Relaxed structures: Pnma TlAgTe(001) on P3121 Se(10-10)

1 cell of TlAgTe(001) on 2 of Se(10-10), with [010] along [0001]; the film is strained by +3.2% and −1.2% in the plane and −1.9% along its normal. The learned potential PET-MAD placed the film on the substrate, for up to three pairs of terminations. DFT then relaxed up to 6 Å on each side of the interface, with the rest of the substrate held and the rest of the film rigid, and the same atoms of each slab alone.

The interface (12 Ag, 36 Se, 12 Te and 12 Tl atoms), relaxed in r2SCAN+rVV10:
72
Lattice="0 5.0312 0 -8.6239 0 0 0 0 60.48" pbc="T T F"
Se -6.022 4.926 7.698
Se -1.71 4.926 7.698
Se -7.439 1.598 8.477
Se -3.127 1.598 8.477
Se -6.005 3.26 9.393
Se -1.693 3.26 9.393
Se -8.168 5.018 11.578
Se -3.856 5.018 11.578
Se -5.294 1.677 12.422
Se -0.982 1.677 12.422
Se -8.133 3.354 13.273
Se -3.821 3.354 13.273
Se -5.977 0 15.306
Se -1.665 0 15.306
Se -7.45 1.677 16.157
Se -3.138 1.677 16.157
Se -5.977 3.354 17.007
Se -1.665 3.354 17.007
Se -8.133 0 19.04
Se -3.821 0 19.04
Se -5.294 1.677 19.891
Se -0.982 1.677 19.891
Se -8.133 3.354 20.742
Se -3.821 3.354 20.742
Se -5.977 0 22.774
Se -1.665 0 22.774
Se -7.458 1.696 23.548
Se -3.101 1.663 23.71
Se -6.025 3.354 24.477
Se -1.63 3.369 24.489
Se -8.09 0.082 26.372
Se -0.873 1.706 27.371
Se -3.733 4.417 27.409
Se -5.242 1.072 27.985
Se -8.063 3.413 28.197
Se -3.94 2.727 29.14
Tl -1.482 0.005 30.309
Te -8.046 2.391 31.152
Ag -5.31 3.015 31.51
Te -4.377 0.437 32.448
Ag -7.324 4.928 32.456
Tl -2.006 2.808 33.255
Tl -6.327 2.598 34.443
Te -0.195 0.179 34.876
Ag -3.375 0.239 35.07
Ag -0.41 2.687 36.274
Te -3.387 2.76 36.475
Tl -6.006 0.203 37.018
Tl -1.694 0.212 38.185
Te -7.697 2.763 38.729
Ag -4.718 2.693 38.933
Ag -7.534 0.251 40.114
Te -4.546 0.179 40.316
Tl -1.929 2.729 40.86
Tl -6.25 2.719 42.03
Te -0.233 0.178 42.574
Ag -3.223 0.254 42.773
Ag -0.41 2.687 43.959
Te -3.387 2.76 44.16
Tl -6.006 0.203 44.703
Tl -1.694 0.212 45.869
Te -7.697 2.763 46.414
Ag -4.718 2.693 46.618
Ag -7.598 0.244 47.843
Te -4.481 0.193 48.048
Tl -2.06 2.725 48.323
Tl -6.276 2.727 49.676
Ag -3.002 0.225 50.532
Te -0.008 0.203 50.475
Ag -1.146 2.715 51.092
Te -3.806 2.735 51.952
Tl -5.744 0.217 52.716

The strained slab of Pnma TlAgTe(001) alone (12 Ag, 12 Te and 12 Tl atoms), relaxed in r2SCAN+rVV10:
36
Lattice="0 5.0312 0 -8.6239 0 0 0 0 35.84" pbc="T T F"
Tl -1.435 0.217 6.731
Te -8.086 2.733 7.398
Ag -5.469 2.73 8.288
Ag -7.335 0.218 8.824
Te -4.306 0.215 8.864
Tl -1.962 2.732 9.699
Tl -6.377 2.715 11.044
Te -0.165 0.194 11.325
Ag -3.365 0.245 11.515
Ag -0.404 2.689 12.75
Te -3.381 2.762 12.951
Tl -6 0.205 13.495
Tl -1.688 0.214 14.661
Te -7.691 2.765 15.205
Ag -4.712 2.694 15.409
Ag -7.527 0.253 16.59
Te -4.54 0.181 16.792
Tl -1.923 2.731 17.337
Tl -6.243 2.721 18.506
Te -0.227 0.18 19.05
Ag -3.217 0.256 19.25
Ag -0.404 2.689 20.435
Te -3.381 2.762 20.636
Tl -6 0.205 21.179
Tl -1.688 0.214 22.346
Te -7.691 2.765 22.89
Ag -4.712 2.694 23.094
Ag -7.592 0.246 24.319
Te -4.475 0.195 24.524
Tl -2.054 2.727 24.799
Tl -6.27 2.729 26.153
Ag -2.995 0.227 27.008
Te -0.001 0.205 26.951
Ag -1.14 2.717 27.568
Te -3.8 2.737 28.428
Tl -5.737 0.219 29.192

The interface (12 Ag, 36 Se, 12 Te and 12 Tl atoms), relaxed in r2SCAN+rVV10:
72
Lattice="0 5.0312 0 -8.6239 0 0 0 0 57.6" pbc="T T F"
Se -6.022 4.926 6.663
Se -1.71 4.926 6.663
Se -7.439 1.598 7.442
Se -3.127 1.598 7.442
Se -6.005 3.26 8.357
Se -1.693 3.26 8.357
Se -8.168 5.018 10.542
Se -3.856 5.018 10.542
Se -5.294 1.677 11.387
Se -0.982 1.677 11.387
Se -8.133 3.354 12.238
Se -3.821 3.354 12.238
Se -5.977 0 14.27
Se -1.665 0 14.27
Se -7.45 1.677 15.121
Se -3.138 1.677 15.121
Se -5.977 3.354 15.972
Se -1.665 3.354 15.972
Se -8.133 0 18.005
Se -3.821 0 18.005
Se -5.294 1.677 18.855
Se -0.982 1.677 18.855
Se -8.133 3.354 19.706
Se -3.821 3.354 19.706
Se -5.977 0 21.739
Se -1.665 0 21.739
Se -7.425 1.679 22.627
Se -3.132 1.679 22.581
Se -1.654 3.347 23.428
Se -5.943 3.364 23.462
Se -3.742 0.001 25.436
Se -8.134 0.069 25.577
Se -5.221 1.672 26.194
Se -0.956 1.712 26.498
Se -3.832 3.352 27.191
Se -8.167 3.484 27.35
Ag -0.7 0.54 29.176
Te -3.411 0.88 29.471
Tl -5.839 3.362 29.861
Tl -2.027 3.287 31.154
Te -7.738 0.828 31.379
Ag -4.766 0.768 31.878
Ag -7.907 3.352 32.78
Te -4.783 3.292 33.234
Tl -2.024 0.763 33.669
Tl -6.359 0.784 34.838
Te -0.356 3.265 35.382
Ag -3.336 3.335 35.586
Ag -0.52 0.745 36.767
Te -3.507 0.817 36.969
Tl -6.125 3.298 37.513
Tl -1.804 3.308 38.683
Te -7.821 0.818 39.227
Ag -4.831 0.742 39.427
Ag -7.643 3.34 40.612
Te -4.667 3.267 40.813
Tl -2.047 0.793 41.356
Tl -6.359 0.784 42.522
Te -0.356 3.265 43.067
Ag -3.336 3.335 43.271
Ag -0.52 0.745 44.452
Te -3.507 0.817 44.654
Tl -6.125 3.298 45.198
Tl -1.869 3.308 46.305
Te -7.731 0.791 46.864
Ag -4.717 0.776 47.196
Ag -7.811 3.309 48.305
Te -4.792 3.298 48.542
Tl -1.699 0.798 48.865
Ag -2.682 3.313 50.126
Tl -6.589 0.776 50.497
Te -0.172 3.3 50.932

The strained slab of Pnma TlAgTe(001) alone (12 Ag, 12 Te and 12 Tl atoms), relaxed in r2SCAN+rVV10:
36
Lattice="0 5.0312 0 -8.6239 0 0 0 0 35.84" pbc="T T F"
Te -3.664 0.771 7.013
Tl -5.893 3.286 7.511
Ag -1.158 0.758 7.825
Tl -2.167 3.275 9.041
Te -7.671 0.766 9.408
Ag -4.639 0.759 9.617
Ag -7.788 3.284 10.741
Te -4.737 3.276 11.068
Tl -1.99 0.756 11.608
Tl -6.359 0.763 12.736
Te -0.355 3.244 13.28
Ag -3.335 3.314 13.484
Ag -0.519 0.724 14.665
Te -3.507 0.796 14.867
Tl -6.124 3.277 15.411
Tl -1.804 3.287 16.581
Te -7.82 0.797 17.125
Ag -4.83 0.721 17.325
Ag -7.643 3.319 18.51
Te -4.666 3.246 18.711
Tl -2.047 0.772 19.254
Tl -6.359 0.763 20.42
Te -0.355 3.244 20.965
Ag -3.335 3.314 21.169
Ag -0.519 0.724 22.35
Te -3.507 0.796 22.552
Tl -6.124 3.277 23.096
Tl -1.869 3.287 24.203
Te -7.73 0.77 24.762
Ag -4.716 0.755 25.094
Ag -7.811 3.288 26.203
Te -4.792 3.277 26.44
Tl -1.699 0.777 26.763
Ag -2.681 3.292 28.024
Tl -6.588 0.755 28.395
Te -0.172 3.279 28.83

The interface (12 Ag, 36 Se, 12 Te and 12 Tl atoms), relaxed in r2SCAN+rVV10:
72
Lattice="0 5.0312 0 -8.6239 0 0 0 0 60.48" pbc="T T F"
Se -6.022 4.926 7.13
Se -1.71 4.926 7.13
Se -7.439 1.598 7.909
Se -3.127 1.598 7.909
Se -6.005 3.26 8.825
Se -1.693 3.26 8.825
Se -8.168 5.018 11.009
Se -3.856 5.018 11.009
Se -5.294 1.677 11.854
Se -0.982 1.677 11.854
Se -8.133 3.354 12.705
Se -3.821 3.354 12.705
Se -5.977 0 14.737
Se -1.665 0 14.737
Se -7.45 1.677 15.588
Se -3.138 1.677 15.588
Se -5.977 3.354 16.439
Se -1.665 3.354 16.439
Se -8.133 0 18.472
Se -3.821 0 18.472
Se -5.294 1.677 19.322
Se -0.982 1.677 19.322
Se -8.133 3.354 20.173
Se -3.821 3.354 20.173
Se -5.977 0 22.206
Se -1.665 0 22.206
Se -7.447 1.691 23.021
Se -3.098 1.665 23.142
Se -5.976 3.349 23.899
Se -1.629 3.37 23.917
Se -7.953 0.017 25.807
Se -0.756 1.698 26.694
Se -3.758 4.193 27.095
Se -7.928 3.347 27.575
Se -5.194 0.884 27.751
Se -3.889 2.558 28.859
Tl -1.409 0.026 29.474
Te -8.008 2.19 30.796
Ag -2.009 2.707 31.627
Ag -8.461 4.701 32.238
Te -3.115 0.129 32.397
Tl -5.479 2.568 32.917
Tl -1.095 2.364 34.415
Te -7.253 4.955 34.754
Ag -4.179 5.018 34.986
Ag -7.05 2.43 36.149
Te -4.073 2.503 36.35
Tl -1.454 4.977 36.893
Tl -5.766 4.986 38.059
Te -8.386 2.506 38.604
Ag -2.742 2.435 38.808
Ag -8.55 5.025 39.989
Te -2.914 4.953 40.191
Tl -5.531 2.472 40.735
Tl -1.21 2.462 41.905
Te -7.227 4.952 42.448
Ag -4.237 5.028 42.648
Ag -7.05 2.43 43.834
Te -4.073 2.503 44.034
Tl -1.454 4.977 44.578
Tl -5.766 4.986 45.744
Te -8.386 2.506 46.288
Ag -2.742 2.435 46.492
Ag -8.472 5.02 47.675
Te -2.92 4.966 47.921
Tl -5.417 2.469 48.12
Tl -1.248 2.467 49.75
Te -7.442 4.976 50.308
Ag -4.446 4.987 50.291
Ag -6.292 2.459 50.885
Te -3.741 2.47 51.962
Tl -5.366 4.977 53.322

The strained slab of Pnma TlAgTe(001) alone (12 Ag, 12 Te and 12 Tl atoms), relaxed in r2SCAN+rVV10:
36
Lattice="0 5.0312 0 -8.6239 0 0 0 0 38.4" pbc="T T F"
Tl -1.107 4.955 7.316
Te -8.026 2.42 8.616
Ag -1.965 2.49 9.631
Te -3.126 4.995 10.194
Ag -0.103 4.96 10.23
Tl -5.537 2.464 10.79
Tl -1.07 2.433 12.382
Te -7.229 4.948 12.612
Ag -4.124 5.003 12.828
Ag -7.038 2.415 14.028
Te -4.061 2.488 14.229
Tl -1.442 4.962 14.772
Tl -5.754 4.971 15.938
Te -8.375 2.491 16.483
Ag -2.731 2.42 16.687
Ag -8.539 5.01 17.868
Te -2.902 4.938 18.07
Tl -5.519 2.457 18.614
Tl -1.199 2.447 19.784
Te -7.215 4.937 20.327
Ag -4.226 5.013 20.527
Ag -7.038 2.415 21.712
Te -4.061 2.488 21.913
Tl -1.442 4.962 22.457
Tl -5.754 4.971 23.623
Te -8.375 2.491 24.167
Ag -2.731 2.42 24.371
Ag -8.461 5.005 25.554
Te -2.908 4.951 25.8
Tl -5.406 2.454 25.999
Tl -1.236 2.452 27.629
Te -7.43 4.961 28.187
Ag -4.435 4.973 28.17
Ag -6.28 2.444 28.764
Te -3.729 2.455 29.841
Tl -5.355 4.962 31.201
